Relaxed crystal structures

GeV3O9 (Cc), relaxed in r2SCAN+U:
{"group": "Cc", "cell": {"a": 8.242, "b": 10.099, "c": 8.267, "beta": 88.83}, "sites": [["Ge", "4a", 0, 0.2933, 0.048], ["V", "4a", 0.0103, 0.7047, 0.9629], ["V", "4a", 0.1872, 0.9937, 0.0617], ["V", "4a", 0.8173, -0.0001, 0.962], ["O", "4a", 0.1854, 0.9699, 0.2522], ["O", "4a", 0.8259, 0.029, 0.7742], ["O", "4a", 0.0022, 0.1202, 0.0271], ["O", "4a", -0.001, 0.8776, 0.9985], ["O", "4a", 0.3483, 0.1339, 0.0451], ["O", "4a", 0.3325, 0.866, 0.9703], ["O", "4a", 0.6765, 0.126, 0.0424], ["O", "4a", 0.6783, 0.8659, 0.9692], ["O", "4a", 0.0114, 0.3223, 0.2595]]}
